Relaxed structures: amorphous SiO2/HfO2 with an oxide layer of 75% W and 25% Ga

Each slab has the added oxide between SiO2 below and HfO2 above. Learned potentials melted, quenched and relaxed it. DFT then relaxed only its middle, for up to 12 steps.

A slab (Ga2Hf24O117Si24W6), relaxed in r2SCAN:
173
Lattice="10.5 0 0 0 10.5 0 0 0 30" pbc="T T F"
O 4.412 6.795 5.133
O 7.144 5.593 5.234
O 6.762 8.245 5.273
O 9.366 8.758 5.281
O 7.743 0.365 5.467
O 1.712 7.989 5.463
Si 6.051 6.814 5.648
O 9.973 4.476 5.716
O 1.966 5.513 5.669
Si 2.872 6.86 5.854
Si 7.913 9.271 5.862
O 7.751 3.126 6.012
Si 8.308 4.665 6.038
O 5.55 1.588 6.143
Si 0.274 8.526 6.101
Si 7.18 1.645 6.342
Si 0.908 4.649 6.575
O 0.64 10.018 6.592
O 3.124 0.401 6.693
O 1.903 3.441 7.098
Si 4.538 0.977 7.261
O 5.881 6.712 7.26
O 10.245 7.582 7.301
O 8.402 5.485 7.435
O 3.268 7.054 7.431
O 7.734 9.245 7.51
Si 1.796 0.036 7.563
O 4.245 4.676 7.636
O 7.498 1.3 7.92
O 0.429 5.288 8.007
Si 4.544 6.226 8.018
Si 3.195 3.532 8.11
Si 9.655 6.299 8.086
O 5.365 10.351 8.111
O 4.045 2.17 8.219
O 1.057 1.199 8.458
Si 6.973 10.341 8.469
O 2.264 9.379 8.609
O 9.005 7.042 9.37
O 2.297 3.585 9.46
O 4.508 6.306 9.613
Si 1.393 2.238 9.798
O 7.407 9.511 9.846
Si 2.491 9.389 10.203
O 10.438 2.653 10.412
Si 8.239 8.116 10.353
O 3.812 10.292 10.55
O 2.706 7.876 10.713
O 7.756 2.551 10.875
O 1.133 9.91 10.887
O 2.352 1.757 11.044
Si 3.729 6.685 10.975
O 5.097 2.223 11.129
O 7.263 7.141 11.183
O 9.395 8.601 11.35
Si 3.836 1.189 11.405
Si 9.257 2.183 11.437
O 6.173 4.705 11.394
Si 6.392 3.103 11.621
O 9.474 0.625 11.717
O 2.872 5.501 11.753
Si 10.352 9.774 11.867
O 4.878 7.035 12.017
Si 6.287 6.222 12.057
O 3.983 0.77 12.936
O 9.315 2.913 12.904
O 6.691 2.94 13.223
O 0.35 9.457 13.323
W 2.354 5.485 13.542
O 0.549 5.728 13.563
O 6.604 6.121 13.612
Si 8.12 3.075 13.991
O 2.864 4.047 14.306
O 3.132 6.78 14.415
O 7.757 9.68 14.43
Si 3.75 0.544 14.509
O 8.338 4.475 14.748
Ga 9.66 5.753 14.759
O 2.224 0.811 14.916
Ga 1.03 9.966 14.896
O 4.193 9.546 14.97
O 8.107 1.9 15.109
O 8.443 7.051 15.123
O 4.748 1.658 15.219
W 6.779 6.285 15.548
O 5.558 4.72 15.588
W 8.329 0.147 15.7
O 5.486 7.488 15.828
O 1.841 8.572 15.828
O 10.072 10.378 15.921
O 0.178 5.248 16.189
W 3.553 8.202 16.241
W 4.948 3.139 16.292
O 7.318 6.109 17.238
O 7.584 10.095 17.207
O 1.033 2.783 17.324
O 3.533 3.292 17.265
O 3.233 6.703 17.262
O 6.2 2.744 17.41
O 8.852 3.2 17.453
W 10.406 4.085 17.538
O 3.69 9.258 17.656
O 9.503 5.204 18.862
O 1.289 4.598 18.978
O 9.07 1.038 19.079
O 3.822 1.176 19.099
O 6.617 8.13 19.146
O 9.155 8.132 19.055
O 6.576 1.014 19.237
O 1.343 1.068 19.219
Hf 7.739 2.669 19.195
Hf 2.594 6.303 19.213
O 1.581 8.156 19.162
O 6.84 4.593 19.316
Hf 2.705 2.839 19.395
O 3.806 4.632 19.358
Hf 7.884 6.458 19.358
Hf 7.943 9.841 19.381
Hf 2.589 9.996 19.396
O 4.048 6.85 20.383
O 9.331 3.028 20.53
Hf 10.431 1.164 20.616
Hf 0.03 8.139 20.604
Hf 5.205 1.099 20.663
Hf 5.354 4.551 20.668
Hf 10.468 4.74 20.694
Hf 5.436 8.174 20.744
O 4.135 9.751 20.672
O 4.11 2.828 20.931
O 9.398 9.857 20.88
O 1.4 6.308 21.021
O 9.29 6.424 20.973
O 6.608 2.824 21.086
O 1.374 2.946 21.055
O 6.579 6.376 21.119
O 1.411 9.863 21.119
O 6.695 9.876 21.144
O 0.246 1.129 22.765
O 5.492 1.13 22.79
O 0.245 4.627 22.765
O 5.492 4.629 22.788
O 0.245 8.128 22.765
O 5.491 8.129 22.789
O 2.774 1.122 22.975
O 8.019 1.131 22.973
O 2.773 4.624 22.972
O 8.019 4.628 22.974
O 2.774 8.124 22.975
O 8.017 8.13 22.976
Hf 1.66 2.873 23.25
Hf 6.904 2.879 23.271
Hf 1.659 6.374 23.251
Hf 6.904 6.378 23.271
Hf 1.66 9.873 23.253
Hf 6.904 9.88 23.27
Hf 4.24 1.123 24.372
Hf 9.496 1.128 24.353
Hf 4.239 4.623 24.37
Hf 9.496 4.627 24.353
Hf 4.24 8.123 24.372
Hf 9.495 8.127 24.353
O 0.29 2.875 24.721
O 5.535 2.877 24.747
O 0.289 6.378 24.72
O 5.535 6.375 24.746
O 0.287 9.878 24.721
O 5.535 9.877 24.745
O 3.092 2.873 24.788
O 8.35 2.88 24.789
O 3.092 6.372 24.789
O 8.35 6.378 24.787
O 3.091 9.873 24.793
O 8.348 9.881 24.788

A slab (Ga2Hf24O117Si24W6), relaxed in r2SCAN:
173
Lattice="10.5 0 0 0 10.5 0 0 0 30" pbc="T T F"
O 4.008 6.889 5.133
O 0.987 2.714 5.271
O 1.86 5.415 5.259
O 1.375 8.033 5.317
O 0.278 0.039 5.463
O 5.607 4.732 5.503
O 6.736 7.254 5.518
Si 2.464 6.873 5.73
O 9.162 8.438 5.671
Si 5.41 6.345 5.827
O 5.872 1.86 5.854
Si 0.933 4.253 5.892
O 9.908 4.815 5.998
Si 0.179 8.973 5.97
Si 1.073 1.298 6.122
O 6.916 9.828 6.116
O 2.594 0.757 6.344
Si 6.163 3.413 6.32
O 7.766 3.491 6.339
Si 7.649 8.38 6.309
Si 6.219 0.589 6.851
Si 8.824 4.387 7.138
O 2.664 7.051 7.35
O 1.383 4.031 7.422
O 5.21 6.527 7.426
O 4.829 0.07 7.547
O 0.377 8.959 7.568
O 0.527 1.597 7.652
Si 3.307 0.58 7.799
O 5.564 3.476 7.821
O 8.032 5.595 7.818
O 7.77 8.082 7.919
O 7.292 1.156 7.963
Si 3.836 6.4 8.277
O 3.392 2.081 8.421
Si 0.557 3.048 8.401
O 9.531 3.603 8.379
O 3.46 4.846 8.399
Si 4.21 3.451 8.685
O 2.446 10.055 8.761
Si 7.889 6.779 8.865
Si 1.062 9.291 8.974
Si 7.545 1.023 9.639
O 9.313 6.747 9.583
O 4.1 7.06 9.715
O 1.232 7.896 9.775
O 1.127 3.295 9.879
O 6.691 6.54 9.936
O 0.117 10.232 9.892
O 8.765 1.899 10.219
O 4.77 3.547 10.179
O 8 10 10.174
O 6.208 1.446 10.539
Si 0.018 7.142 10.551
Si 5.313 6.771 10.749
Si 9.447 9.807 10.913
O 0.671 5.796 11.116
Si 5.819 2.897 11.228
Si 1.015 4.202 11.24
O 9.808 8.31 11.478
O 7.163 3.698 11.592
O 5.527 8.101 11.659
Ga 8.773 2.879 11.768
O 2.512 4.148 11.833
O 4.854 5.619 11.804
O 10.383 3.557 12.163
O 9.565 0.206 12.293
Si 3.932 4.442 12.511
O 4.847 3.075 12.574
O 8.617 6.141 12.887
Si 5.199 8.261 13.211
O 5.238 9.854 13.532
O 8.634 2.184 13.643
O 3.802 7.64 13.667
O 3.547 5.043 13.986
W 9.242 0.319 14.113
O 6.302 7.385 14.103
W 7.685 6.17 14.296
O 7.811 9.929 14.364
Si 3.091 6.483 14.573
O 7.258 4.456 14.72
O 1.545 6.918 14.676
O 0.039 9.71 14.735
W 5.3 0.505 15.008
O 3.793 1.267 15.112
O 6.532 1.812 15.088
W 8.276 2.872 15.578
O 8.711 6.786 15.63
O 9.368 1.375 15.745
Hf 1.097 8.428 15.919
O 2.904 8.986 15.955
O 9.417 4.153 16.087
O 3.697 6.489 16.12
O 5.429 9.868 16.385
O 7.594 2.67 17.204
Hf 4.252 8.351 17.245
O 0.623 7.019 17.318
O 5.131 3.801 17.366
Ga 4.258 5.328 17.465
Hf 9.398 5.914 17.458
O 1.155 9.966 17.609
O 5.48 6.796 17.823
O 7.473 0.018 18.101
O 7.86 5.038 18.552
Hf 6.419 3.311 18.746
O 8.695 7.388 18.657
O 2.938 7.976 18.726
O 3 5.266 18.868
O 10.129 1.106 19.023
O 10.495 5.131 18.996
O 4.975 9.262 18.976
O 2.263 1.406 19.305
O 5.443 1.496 19.321
Hf 1.38 6.689 19.335
W 1.03 10.479 19.282
Hf 6.778 6.67 19.44
W 6.516 10.312 19.497
O 0.479 8.565 19.567
O 5.713 4.891 19.781
O 7.206 8.656 20.14
O 7.949 3.16 20.284
Hf 3.794 1.308 20.635
Hf 9.191 4.827 20.572
Hf 9.235 8.221 20.621
Hf 3.771 8.484 20.638
Hf 9.207 1.629 20.745
Hf 3.956 5.169 20.686
O 2.431 10 20.706
O 7.524 0.558 20.802
O 7.994 6.405 21.014
O 2.609 6.757 20.976
O 5.165 6.908 21.022
O 4.247 3.188 21.075
O 10.466 6.613 21.083
O 10.206 10.244 21.114
O 10.383 3.238 21.21
O 5.003 10.21 21.211
O 3.918 1.456 22.82
O 9.169 1.46 22.808
O 3.918 4.955 22.82
O 9.172 4.962 22.805
O 3.914 8.463 22.82
O 9.168 8.47 22.806
O 1.2 1.461 23.011
O 6.446 1.458 23.014
O 1.201 4.958 23.008
O 6.446 4.961 23.006
O 1.197 8.462 23.013
O 6.444 8.461 23.007
Hf 0.086 3.208 23.291
Hf 5.333 3.208 23.3
Hf 0.087 6.71 23.289
Hf 5.332 6.71 23.3
Hf 0.084 10.212 23.293
Hf 5.33 10.209 23.303
Hf 2.67 1.457 24.406
Hf 7.924 1.458 24.396
Hf 2.669 4.955 24.404
Hf 7.922 4.961 24.39
Hf 2.668 8.459 24.406
Hf 7.921 8.461 24.392
O 1.522 3.21 24.827
O 3.966 3.205 24.776
O 6.777 3.213 24.821
O 9.217 3.211 24.762
O 1.524 6.707 24.822
O 3.967 6.708 24.776
O 6.778 6.711 24.82
O 9.219 6.713 24.759
O 1.522 10.21 24.827
O 3.966 10.208 24.781
O 6.776 10.207 24.825
O 9.217 10.212 24.769

A slab (Ga2Hf24O117Si24W6), relaxed in r2SCAN:
173
Lattice="10.5 0 0 0 10.5 0 0 0 30" pbc="T T F"
O 7.545 0.778 5.08
O 10.329 0.141 5.197
O 1.851 8.677 5.308
O 4.796 1.503 5.424
O 2.401 5.958 5.526
O 2.276 0.732 5.574
O 6.737 3.185 5.592
Si 8.825 0.057 5.809
Si 6.364 1.635 5.838
O 4.416 7.71 5.81
O 8.548 8.969 5.804
Si 1.202 10.078 5.902
O 6.147 5.694 6.004
Si 2.773 7.508 5.962
O 2.776 3.269 6.084
Si 3.366 1.736 6.191
O 0.393 4.509 6.54
Si 2.027 4.667 6.494
Si 6.69 4.343 6.705
O 9.346 6.672 6.745
Si 5.548 6.995 6.766
Si 8.456 7.984 7.07
O 8.212 4.478 7.248
O 8.913 0.657 7.341
O 6.854 7.806 7.278
O 6.475 1.238 7.42
Si 9.656 5.201 7.356
O 0.888 9.844 7.492
O 2.497 7.604 7.561
O 3.584 1.217 7.707
O 5.593 3.934 7.847
O 2.55 5.073 7.982
O 4.798 6.534 8.126
Si 7.773 1.135 8.403
O 9.142 8.653 8.374
Si 3.217 6.475 8.472
Si 0.05 9.358 8.794
O 10.115 5.268 8.903
O 7.547 2.564 9.193
Si 3.92 1.068 9.278
Si 6.053 3.319 9.309
O 7.452 10.483 9.488
O 4.78 10.205 9.602
O 10.438 0.217 9.695
O 4.853 2.319 9.755
O 0.872 8.376 9.837
O 2.86 6.688 10.01
O 2.505 1.037 10.077
O 6.181 4.518 10.376
Si 9.631 5.665 10.379
O 8.582 6.897 10.407
Si 6.191 10.044 10.423
Si 1.009 0.932 10.703
Si 1.567 7.279 10.812
O 6.49 8.508 10.899
O 0.422 2.436 10.952
O 9.015 4.336 11.041
O 0.479 6.11 11.137
Si 7.611 7.525 11.551
O 6.08 0.531 11.698
Si 9.659 3.055 11.766
Si 6.033 4.945 11.958
O 1.063 0.113 12.094
O 8.591 1.922 12.122
O 4.611 5.594 12.224
O 7.032 6.217 12.303
O 2.19 7.509 12.299
O 8.506 8.433 12.6
O 6.343 3.615 12.831
Ga 3.019 5.967 12.822
Hf 6.88 1.69 13.029
O 2.357 4.298 13.124
O 10.223 3.651 13.176
Ga 0.982 0.303 13.849
Si 1.173 3.539 13.831
O 7.574 0.051 14.043
Si 8.53 9.292 13.967
O 4.942 1.318 14.339
O 1.394 2.033 14.386
O 10.061 9.758 14.557
O 2.602 10.068 14.702
O 3.233 6.598 14.76
O 7.707 2.497 15.134
O 0.907 4.577 15.208
O 8.171 8.268 15.229
W 4.143 0.185 15.377
O 5.314 9.341 15.713
O 0.795 7.739 16.023
W 2.443 7.107 16.233
Hf 9.513 8.618 16.582
O 9.944 2.749 16.694
W 7.975 2.497 16.834
W 0.706 4.028 16.902
O 3.792 0.949 16.962
O 2.342 3.239 16.994
O 3.461 8.24 17.148
O 6.758 1.256 17.361
O 7.285 4.033 17.408
O 10.115 5.396 17.405
O 2.404 5.744 17.419
Hf 5.675 8.329 17.449
O 9.835 10.397 17.433
O 7.618 8.389 17.858
O 5.266 6.511 18.362
O 9.83 7.765 18.423
O 1.286 1.402 18.509
Hf 3.215 2.204 18.483
O 8.745 1.863 18.713
O 5.395 9.655 18.808
O 4.271 4.067 18.938
O 0.937 4.129 19.03
W 10.261 0.681 19.068
Hf 6.535 5.026 19.143
Hf 3.366 5.943 19.442
Hf 10.241 5.914 19.404
O 8.15 6.1 19.426
Hf 6.811 1.111 19.478
O 4.812 1.547 19.537
O 1.521 6.823 19.708
W 8.357 8.201 19.757
O 0.642 9.743 19.841
O 8.516 10.048 19.783
O 6.669 3.046 20.014
O 3.654 7.688 20.44
O 2.77 2.478 20.529
O 6.741 8.064 20.537
O 10.305 1.667 20.722
Hf 4.902 9.271 20.73
Hf 4.698 3.318 20.843
Hf 0.958 3.292 20.879
O 5.768 5.161 20.937
O 9.716 7.699 20.86
Hf 1.691 8.487 20.879
O 6.327 0.156 21.223
O 3.039 4.939 21.154
O 10.222 4.922 21.181
O 3.036 10.022 21.202
O 1.254 3.825 22.859
O 4.755 3.825 22.856
O 8.257 3.827 22.854
O 1.247 9.076 22.851
O 4.756 9.075 22.851
O 8.266 9.077 22.851
O 1.254 1.104 23.046
O 4.755 1.1 23.047
O 8.257 1.103 23.043
O 4.753 6.35 23.048
O 1.252 6.351 23.047
O 8.254 6.353 23.043
Hf 3.001 5.236 23.341
Hf 6.504 5.237 23.338
Hf 10.002 5.234 23.339
Hf 3.002 10.489 23.334
Hf 6.507 10.488 23.333
Hf 10.005 10.484 23.336
Hf 1.254 2.57 24.441
Hf 4.755 2.572 24.438
Hf 8.257 2.57 24.436
Hf 1.251 7.823 24.435
Hf 4.754 7.822 24.435
Hf 8.256 7.822 24.434
O 3.004 3.865 24.814
O 6.506 3.864 24.809
O 10 3.862 24.812
O 3 9.116 24.803
O 6.507 9.115 24.803
O 10.005 9.114 24.814
O 3.004 1.423 24.862
O 6.506 1.423 24.861
O 10.004 1.419 24.864
O 3.003 6.676 24.863
O 6.504 6.675 24.861
O 10.001 6.671 24.863

A slab (Ga2Hf24O117Si24W6), relaxed in r2SCAN:
173
Lattice="10.5 0 0 0 10.5 0 0 0 30" pbc="T T F"
O 3.939 5.173 5.143
O 6.318 6.711 5.12
O 8.316 8.392 5.299
O 9.181 1.003 5.441
O 1.421 1.264 5.374
O 1.202 4.577 5.439
O 3.978 0.631 5.575
O 8.992 4.563 5.637
O 10.44 6.802 5.647
O 5.67 9.144 5.607
O 0.269 9.429 5.575
O 6.534 1.057 5.799
Si 5.37 5.598 5.812
Si 6.825 8.054 5.882
Si 0.126 0.5 5.958
O 6.305 4.277 5.969
Si 2.709 4.539 6.031
Si 9.786 8.22 6.005
Si 10.389 5.257 6.12
Si 5.329 0.082 6.25
Si 2.78 1.459 6.244
O 3.137 3.019 6.328
Si 7.97 1.132 6.522
Si 7.769 4.099 6.627
O 8.038 2.604 7.157
O 4.993 6.322 7.213
O 2.613 5.385 7.415
O 7.034 8.044 7.511
O 0.086 0.824 7.57
O 9.595 8.329 7.621
O 8.042 10.459 7.634
O 2.591 0.856 7.744
O 10.423 5.112 7.754
O 5.168 0.045 7.873
O 7.86 4.992 7.977
Si 8.206 8.943 8.199
Si 3.793 6.082 8.256
Si 1.27 0.757 8.671
Si 9.235 4.966 8.846
O 3.304 7.438 8.982
O 4.399 5.069 9.354
Si 5.109 0.268 9.468
O 1.146 9.853 9.462
O 9.402 3.62 9.744
O 1.315 1.924 9.791
O 8.152 8.873 9.789
O 9.11 6.174 9.92
O 6.617 0.589 9.981
O 4.306 1.615 9.968
O 4.528 9.416 10.205
Si 3.664 8.045 10.454
Si 5.075 5.375 10.788
O 6.666 5.608 10.773
Si 1.099 9.483 11.047
Si 8.162 5.989 11.241
Si 9.273 3.311 11.341
O 4.42 6.822 11.261
O 2.31 8.424 11.277
Si 1.446 1.894 11.424
Si 4.434 2.383 11.426
Si 8.545 8.859 11.357
Si 7.054 0.976 11.495
O 10.156 8.924 11.491
O 8.174 2.141 11.551
O 4.834 3.961 11.555
O 1.305 0.349 11.889
O 0.213 2.828 11.94
O 2.899 2.365 11.984
O 8.129 7.419 12.006
O 8.784 4.708 12.052
O 7.751 10.102 12.077
O 5.654 1.538 12.18
O 1.081 1.116 14.877
O 7.392 3.651 15.722
O 9.405 0.123 16.287
W 0.434 1.154 16.434
O 3.409 4.349 16.475
O 9.806 2.671 16.636
W 8.272 3.615 17.158
O 9.038 5.277 17.16
O 1.71 2.169 17.417
O 1.127 10.167 17.533
Ga 8.255 0.095 17.69
O 6.88 9.452 17.701
O 7.588 1.807 17.894
W 2.904 3.533 17.869
O 4.295 2.206 17.98
O 4.068 9.319 17.999
O 6.704 4.096 18.383
O 1.457 4.635 18.399
O 5.781 7.25 18.648
O 0.665 7.636 18.672
Hf 10.287 5.641 18.809
W 5.49 9.092 18.88
Hf 5.899 2.166 19.055
W 0.67 9.357 19.105
O 9.494 10.395 19.123
O 9.193 4.015 19.337
O 8.592 6.914 19.331
O 3.855 4.227 19.419
Hf 6.873 5.827 19.384
O 5.818 0.285 19.676
O 2.019 9.686 20.148
O 7.705 1.984 20.833
O 4.928 8.605 20.779
O 2.593 2.476 20.877
O 5.235 2.723 20.907
O 0.033 5.822 20.871
O 5.435 5.756 20.897
O 10.295 9.021 20.982
O 7.713 9.067 20.98
O 10.271 1.974 21.113
O 7.937 5.476 21.206
O 2.887 5.614 21.225
Hf 8.915 0.296 21.275
Hf 8.959 3.597 21.312
W 3.654 3.853 21.276
Hf 8.922 7.391 21.369
Ga 3.939 7.168 21.481
O 2.282 7.603 22.371
Hf 6.292 1.936 22.531
Hf 1.201 2.091 22.523
Hf 1.179 5.733 22.517
Hf 6.21 9.129 22.473
Hf 6.458 5.538 22.638
Hf 1.188 9.278 22.559
O 7.503 0.316 22.736
O 2.203 0.412 22.695
O 7.413 3.67 22.783
O 2.258 3.903 22.753
O 7.453 7.364 22.783
O 10.228 3.948 22.907
O 4.787 3.991 22.908
O 10.13 0.245 22.962
O 5.035 0.327 22.964
O 4.962 7.305 23.026
O 10.247 7.32 22.991
O 0.825 2.098 24.632
O 6.075 2.099 24.634
O 0.825 5.607 24.63
O 6.075 5.604 24.634
O 0.827 9.105 24.631
O 6.076 9.104 24.634
O 3.548 2.108 24.828
O 8.797 2.109 24.828
O 3.548 5.607 24.828
O 8.797 5.608 24.826
O 3.548 9.107 24.827
O 8.799 9.106 24.827
Hf 4.664 0.357 25.117
Hf 9.914 0.358 25.115
Hf 4.662 3.858 25.12
Hf 9.911 3.859 25.117
Hf 4.663 7.359 25.117
Hf 9.914 7.357 25.115
Hf 2.077 2.104 26.216
Hf 7.328 2.105 26.218
Hf 2.077 5.606 26.216
Hf 7.328 5.606 26.218
Hf 2.077 9.106 26.216
Hf 7.329 9.106 26.217
O 0.784 0.357 26.588
O 3.225 0.357 26.641
O 6.035 0.358 26.59
O 8.476 0.356 26.64
O 0.785 3.859 26.586
O 3.225 3.856 26.644
O 6.035 3.856 26.592
O 8.476 3.858 26.644
O 0.784 7.359 26.588
O 3.225 7.356 26.642
O 6.035 7.36 26.59
O 8.477 7.355 26.642

A slab (Ga2Hf24O117Si24W6), relaxed in r2SCAN:
173
Lattice="10.5 0 0 0 10.5 0 0 0 30" pbc="T T F"
O 1.486 5.811 5.072
O 2.027 2.975 5.327
O 1.448 0.438 5.365
O 0.643 8.482 5.428
O 9.312 0.175 5.746
O 3.98 1.221 5.743
O 10.128 4.132 5.824
Si 1.259 4.335 5.785
O 6.756 0.891 5.908
Si 1.515 7.2 5.981
O 5.111 9.277 5.989
Si 0.287 9.986 5.987
Si 2.407 1.551 6.061
O 3.102 7.544 6.194
Si 5.26 0.381 6.314
Si 8.188 0.898 6.72
Si 4.492 8.036 6.872
O 8.543 2.497 7.047
O 7.865 5.227 7.001
Si 9.067 4.085 7.08
O 5.612 6.841 7.068
O 1.867 4.511 7.288
O 0.76 6.857 7.387
O 0.387 9.993 7.611
O 2.063 1.444 7.691
O 5.217 0.581 7.914
Si 6.961 6.324 7.867
O 8.077 10.421 8.066
Si 0.943 5.465 8.208
O 10.018 4.666 8.331
O 7.754 7.709 8.299
O 4.125 8.691 8.329
Si 0.948 0.635 8.612
Si 7.693 9.172 8.989
Si 4.861 9.972 9.022
O 6.551 5.579 9.248
O 10.498 1.741 9.326
O 1.74 5.571 9.605
O 6.239 9.404 9.617
O 1.54 10.314 9.853
O 4.032 0.001 10.27
O 8.62 9.149 10.291
Si 10.244 2.392 10.815
O 8.674 2.836 10.763
Si 6.68 5.721 10.848
O 0.622 3.748 11.04
Si 1.837 4.813 11.038
Si 2.655 9.983 10.964
O 8.105 6.516 11.2
O 2.624 8.383 11.232
O 5.544 6.738 11.4
O 0.081 8.007 11.378
O 3.21 3.984 11.459
O 6.597 4.212 11.473
W 8.951 8.073 11.801
Si 7.54 2.938 11.886
O 6.897 1.424 12.107
O 10.427 1.403 12.07
O 1.78 6.013 12.126
O 2.549 0.205 12.373
Si 2.349 7.477 12.549
O 5.757 9.247 12.486
Si 5.335 7.663 12.734
O 8.273 9.658 12.813
Si 6.843 10.435 12.843
Si 3.371 3.481 13.015
Ga 1.33 1.204 13.214
O 3.828 7.504 13.248
O 8.228 3.524 13.295
O 4.693 2.63 13.412
O 2.015 2.837 13.543
O 9.289 7.391 13.519
O 6.312 6.956 13.816
O 1.377 7.963 13.757
O 3.398 4.879 13.944
O 6.543 0.361 14.435
Si 10.483 7.796 14.566
Ga 5.395 1.813 14.855
O 1.423 0.581 14.991
O 8.828 1.667 15.098
W 8.309 3.352 15.135
O 10.104 9.256 15.165
Si 6.963 6.828 15.286
O 7.926 5.509 15.421
O 6.647 3.049 15.636
O 7.651 8.234 15.64
W 2.869 4.858 15.704
O 0.012 6.684 15.709
Hf 8.198 10.128 15.8
O 1.575 3.802 16.274
O 4.521 1.549 16.425
O 9.518 3.878 16.432
O 4.306 4.106 16.389
O 2.832 6.474 16.384
O 5.727 6.673 16.411
W 0.936 10.307 16.534
O 9.805 0.16 17.099
O 1.488 8.671 17.059
Hf 9.511 5.772 17.162
O 7.176 10.496 17.372
O 1.902 0.772 17.755
W 4.401 2.663 17.902
O 7.783 6.538 17.901
O 0.907 5.609 18.056
W 6 6.74 18.264
O 2.848 3.334 18.418
Hf 0.682 3.483 18.44
Hf 2.239 7.28 18.375
O 9.84 2.113 18.641
O 5.627 3.729 18.564
O 4.252 6.194 18.713
O 5.927 8.415 18.877
O 9.363 4.678 18.981
O 8.9 8.741 19.092
O 4.505 1.366 19.235
O 3.227 8.957 19.155
Hf 7.471 10.083 19.312
Hf 2.329 0.635 19.802
O 7.542 1.517 19.91
O 6.507 5.943 19.928
O 1.05 7.512 19.878
O 1.28 2.375 20.15
O 0.682 10.302 20.324
Hf 9.779 1.548 20.548
Hf 8.289 4.969 20.597
Hf 10.051 8.492 20.661
Hf 4.524 8.755 20.663
O 6.002 10.155 20.739
Hf 4.865 4.958 20.771
Hf 5.787 1.827 20.916
O 6.534 3.741 21.069
O 4.017 3.226 21.156
O 4.01 6.817 21.223
O 8.908 6.79 21.22
O 8.846 10.261 21.195
O 9.119 3.3 21.288
O 3.483 10.365 21.281
O 4.983 1.564 22.871
O 10.23 1.573 22.859
O 4.987 5.066 22.869
O 10.232 5.071 22.863
O 4.987 8.559 22.874
O 10.235 8.568 22.864
O 2.456 1.559 23.055
O 7.703 1.574 23.063
O 2.457 5.058 23.057
O 7.705 5.076 23.068
O 2.461 8.557 23.062
O 7.705 8.57 23.066
Hf 3.573 3.31 23.349
Hf 8.819 3.323 23.348
Hf 8.818 10.323 23.346
Hf 3.575 6.807 23.352
Hf 8.82 6.822 23.352
Hf 3.573 10.31 23.354
Hf 0.983 1.561 24.443
Hf 0.984 5.059 24.447
Hf 0.985 8.559 24.448
Hf 6.235 1.569 24.457
Hf 6.234 5.069 24.459
Hf 6.236 8.566 24.461
O 4.94 3.318 24.826
O 10.191 3.319 24.819
O 4.937 6.81 24.834
O 10.189 6.817 24.825
O 4.937 10.316 24.832
O 10.188 10.322 24.817
O 2.132 3.308 24.87
O 7.383 3.32 24.879
O 2.13 6.806 24.871
O 7.383 6.822 24.885
O 2.128 10.309 24.871
O 7.38 10.32 24.876
